Relaxed surfaces of Cd2SnGeP4 (I-4)

Miller indices refer to the conventional cell with roughly a = 5.8 Å, c = 11.2 Å. A slab's termination, or an adsorbate's site, needn't be the most stable one. Unless it was free, the lattice is the bulk crystal's, which may come from another functional.

A (110) slab (6 Cd, 3 Ge, 12 P and 3 Sn atoms), relaxed in r2SCAN+rVV10 with the first 8 atoms held:
24
Lattice="6.9442 0 0 -2.0628 6.6307 0 0 0 24.8383" pbc="T T F"
P 0.054 2.543 11.307
Cd 0 0 11.451
Sn 2.441 3.315 11.451
P 2.469 5.824 11.596
Ge 3.472 0 13.51
P 3.534 2.331 13.488
Cd -1.031 3.315 13.51
P -0.798 5.879 13.531
P 2.363 5.961 6.882
P -0.147 2.575 7.357
Cd 2.178 3.605 7.712
Sn 6.52 0.115 7.757
P -0.908 5.663 9.348
Cd 1.504 6.603 9.288
P 3.711 2.549 9.424
Ge -1.026 3.321 9.37
P 2.509 5.832 15.393
Sn -0.008 0.023 15.588
P 0.089 2.539 15.726
Cd 2.558 3.29 15.698
Cd 3.19 0.269 17.246
Ge 5.509 3.469 17.163
P -1.144 5.698 17.724
P 3.619 2.662 18.003

A (100) slab (8 Cd, 4 Ge, 16 P and 4 Sn atoms), relaxed in r2SCAN+rVV10:
32
Lattice="5.8221 0 0 0 11.1845 0 0 0 25.8504" pbc="T T F"
P 1.021 8.879 7.132
P 5.122 7.482 7.215
Sn 0.517 5.497 8.474
Ge 2.948 8.239 8.604
Cd 0.304 10.716 8.7
Cd 2.5 3.464 8.969
P 4.102 9.828 9.891
P 1.29 1.474 10.033
P 4.621 4.317 10.02
P 1.687 7.005 10.113
Cd 5.788 8.44 11.331
Ge 5.749 2.833 11.415
Sn 2.846 0.078 11.492
Cd 3.049 5.557 11.628
P 4.369 1.568 12.781
P 1.352 4.094 12.845
P 1.559 9.686 13.005
P 4.364 7.161 13.07
Cd 5.684 11.149 14.223
Sn 0.065 5.67 14.359
Ge 2.984 8.425 14.435
Cd 2.946 2.848 14.519
P 1.224 1.413 15.738
P 1.621 7.066 15.817
P 4.112 9.91 15.83
P 4.631 4.236 15.96
Cd 0.411 9.056 16.881
Ge 5.786 2.647 17.247
Cd 2.607 5.123 17.151
Sn 2.394 11.089 17.377
P 3.612 1.89 18.636
P 1.89 3.287 18.718

A (001) slab (12 Cd, 6 Ge, 24 P and 6 Sn atoms), relaxed in r2SCAN+rVV10 with the first 24 atoms held:
48
Lattice="5.8221 0 0 0 11.6442 0 0 0 31.1567" pbc="T T F"
P 4.28 1.338 12.782
P 1.542 4.484 12.782
P 4.28 7.16 12.782
P 1.542 10.306 12.782
Ge 2.911 0 14.114
Cd 0 2.911 14.114
Ge 2.911 5.822 14.114
Cd 0 8.733 14.114
P 1.573 1.369 15.446
P 4.249 4.453 15.446
P 1.573 7.191 15.446
P 4.249 10.276 15.446
Cd 0 0 16.91
Sn 2.911 2.911 16.91
Cd 0 5.822 16.91
Sn 2.911 8.733 16.91
P 4.453 1.573 18.374
P 1.369 4.249 18.374
P 4.453 7.395 18.374
P 1.369 10.071 18.374
Cd 2.911 0 19.707
Ge 0 2.911 19.707
Cd 2.911 5.822 19.707
Ge 0 8.733 19.707
P 3.761 2.292 7.046
P 1.967 3.617 7.068
Ge 5.771 2.943 8.415
Cd 3.156 0.452 8.661
Cd 2.538 5.479 8.679
Ge 5.064 8.114 8.732
P 4.478 10.145 9.704
P 1.259 7.418 9.797
P 1.182 1.532 9.869
P 4.537 4.353 9.866
Cd 2.897 2.904 11.265
Sn 0.021 5.839 11.347
Cd 2.899 8.748 11.277
Sn 5.789 11.597 11.33
P 1.225 1.502 21.035
P 4.517 10.065 21.047
P 1.259 7.301 21.07
P 4.525 4.265 21.151
Cd 3.208 2.434 22.29
Cd 2.515 9.117 22.317
Sn 5.02 6.436 22.353
Sn 5.781 11.614 22.634
P 3.703 0.707 24.045
P 2.05 10.882 24.039

A (103) slab (16 Cd, 8 Ge, 32 P and 8 Sn atoms), relaxed in r2SCAN+rVV10 with the first 24 atoms held:
64
Lattice="5.8221 0 0 0 20.7404 0 0 0 26.9385" pbc="T T F"
P 1.369 5.496 11.242
P 4.28 15.866 11.242
Cd 2.911 7.539 11.516
Cd 0 17.909 11.516
P 1.338 9.556 11.806
P 4.249 19.927 11.806
Cd 0 1.128 12.301
Cd 2.911 11.499 12.301
P 4.453 3.243 12.685
P 1.542 13.613 12.685
Ge 0 5.088 13.086
Ge 2.911 15.458 13.086
P 4.484 6.959 13.469
P 1.573 17.329 13.469
Sn 0 9.047 13.87
Sn 2.911 19.417 13.87
P 1.369 0.593 14.382
P 4.28 10.963 14.382
Cd 2.911 2.636 14.655
Cd 0 13.006 14.655
P 1.338 4.653 14.945
P 4.249 15.024 14.945
Cd 2.911 6.595 15.44
Cd 0 16.966 15.44
P 2.225 5.744 7.519
P 1.264 10.172 7.949
P 3.972 20.626 7.916
Sn 2.648 8.1 8.238
Sn 5.088 18.303 8.238
P 3.8 4.429 8.327
P 1.125 14.369 8.422
Cd 2.534 12.281 8.745
Cd 5.736 1.308 8.775
Cd 0.051 5.774 9.042
Cd 2.567 16.15 9.39
P 1.488 18.517 9.43
P 4.657 8.002 9.644
Ge 0.019 9.975 9.917
Ge 2.865 20.356 9.95
P 4.501 11.845 10.302
P 1.687 1.576 10.43
Sn 0.063 13.953 10.634
Sn 3.035 3.754 10.65
P 4.442 19.062 15.754
P 1.559 8.754 15.862
Ge 5.818 0.09 16.205
Ge 2.974 10.607 16.333
P 4.428 1.942 16.636
P 1.588 12.497 16.643
Sn 5.753 4.091 17.027
Sn 2.981 14.534 17.059
P 1.722 16.658 17.351
P 4.333 6.101 17.596
Cd 5.479 8.458 17.552
Cd 3.072 18.803 17.878
Cd 5.449 12.321 18.242
Cd 2.497 1.725 18.311
P 0.931 20.158 18.279
P 3.955 10.278 18.387
Ge 2.248 6.002 18.558
Ge 5.709 16.623 18.62
P 1.414 3.859 19.031
P 4.534 14.663 19.07
P 5.287 18.819 19.334

A (211) slab (10 Cd, 5 Ge, 20 P and 5 Sn atoms), relaxed in r2SCAN+rVV10 with the first 14 atoms held:
40
Lattice="6.9442 0 0 -0.3778 10.7644 0 0 0 26.6931" pbc="T T F"
P 2.091 2.29 11.169
Ge 3.094 8.403 11.628
P 0.887 9.105 11.895
Sn 2.063 4.552 12.262
P 6.62 5.21 12.691
Cd 1.031 0.702 12.896
P 5.597 1.603 13.292
Cd 6.566 7.615 13.53
P 4.154 8.416 13.705
Ge 5.535 3.765 14.164
P 3.328 4.468 14.431
Sn 4.126 10.679 14.798
P 2.117 0.573 15.227
Cd 3.094 6.828 15.432
Sn 4.647 3.936 7.2
P 2.122 3.676 7.485
P 0.825 0.241 8.004
P 6.402 7.004 8.346
Cd 2.704 10.357 8.598
Cd 1.645 5.88 8.671
Ge 1.024 2.366 9.053
P 5.739 3.013 9.317
Sn -0.275 9.102 9.605
Cd 5.638 5.46 10.267
P 4.345 9.872 10.324
P 3.184 6.245 10.736
Cd 4.522 1.609 10.981
P 0.743 7.773 15.68
Cd 2.159 2.951 16.164
P 6.668 3.79 16.25
Ge 0.677 9.785 16.781
P 5.39 10.753 17.045
Sn 6.708 6.108 17.208
Cd 5.041 2.48 17.668
P 4.406 6.872 17.695
Cd 3.767 9.261 18.218
Ge 2.923 5.437 18.541
P 2.86 3.217 18.72
P 1.395 9.031 19.002
P 1.138 6.818 19.264

A (102) slab (12 Cd, 6 Ge, 24 P and 6 Sn atoms), relaxed in r2SCAN+rVV10 with the first 16 atoms held:
48
Lattice="5.8221 0 0 0 16.1456 0 0 0 24.6996" pbc="T T F"
P 4.249 5.747 11.223
Cd 0 3.711 11.331
Cd 0 7.748 11.331
P 4.453 9.896 11.297
Ge 0 11.784 11.331
P 4.484 13.694 11.344
Sn 0 15.821 11.331
P 4.28 1.654 11.46
P 1.338 11.72 13.24
Ge 2.911 1.612 13.347
Sn 2.911 5.648 13.347
Cd 2.911 9.685 13.347
Cd 2.911 13.721 13.347
P 1.542 15.87 13.314
P 1.573 3.522 13.36
P 1.369 7.628 13.476
P 4.45 1.714 7.042
P 4.049 9.933 6.979
P 4.231 14.212 6.995
P 4.077 5.751 7.299
Cd 5.438 7.951 7.675
Cd 5.335 11.998 7.652
Sn 5.51 3.808 7.832
Ge 5.397 15.905 7.77
Cd 2.963 1.75 9.228
Sn 2.981 9.861 9.206
Cd 2.942 13.833 9.25
P 1.355 15.913 9.219
P 1.618 3.901 9.337
Ge 2.911 5.866 9.309
P 1.57 7.744 9.3
P 1.362 11.82 9.421
P 4.28 1.596 15.234
P 4.446 5.695 15.371
P 4.471 9.465 15.385
Sn 5.82 11.549 15.373
Cd 0.011 15.714 15.4
Cd 0.109 3.613 15.501
Ge 0.054 7.572 15.459
P 4.365 13.627 15.457
Ge 2.568 13.609 16.804
Sn 2.492 1.502 16.961
Cd 2.46 5.512 17.024
Cd 2.527 9.452 16.991
P 1.426 11.764 17.447
P 1.011 7.531 17.525
P 1.493 15.444 17.599
P 1.277 3.373 17.83

A (121) slab (10 Cd, 5 Ge, 20 P and 5 Sn atoms), relaxed in r2SCAN+rVV10 with the first 14 atoms held:
40
Lattice="6.9442 0 0 0.3778 10.7644 0 0 0 26.5874" pbc="T T F"
Cd 2.441 4.638 11.156
P 3.617 9.175 11.482
Ge 1.409 8.488 11.79
P 2.387 2.343 12.262
Sn 6.944 1.574 12.424
P 1.347 6.343 12.701
Cd 5.913 5.425 13.058
P 0.349 9.966 13.249
Cd 4.881 9.276 13.692
P 5.679 3.048 14.018
Ge 3.472 2.362 14.326
P 4.827 6.981 14.798
Sn 2.441 6.212 14.96
P 3.41 0.216 15.237
P 4.585 4.56 7.353
P 4.137 6.738 7.46
P 2.675 0.654 7.885
Sn 2.605 3.058 7.966
Cd 1.805 6.965 8.411
Cd 0.445 0.245 8.921
P 1.009 4.621 8.957
Ge 5.782 3.942 9.348
P 0.323 8.566 9.672
Sn 4.861 7.593 9.823
P 5.769 1.734 10.128
Cd 3.382 0.77 10.459
P 4.836 5.347 10.871
Cd 1.405 10.153 15.578
P 2.364 3.834 15.772
Cd 6.823 3.286 16.363
P 1.049 7.715 16.429
Ge 5.816 6.919 16.955
P 6.926 0.851 17.326
Sn 4.499 0.185 17.563
Cd 3.876 3.742 17.895
P 6.031 4.977 18.134
Cd 2.81 7.985 18.079
P 5.116 8.565 18.531
P 3.246 1.628 19.207
Ge 0.928 1.806 19.239
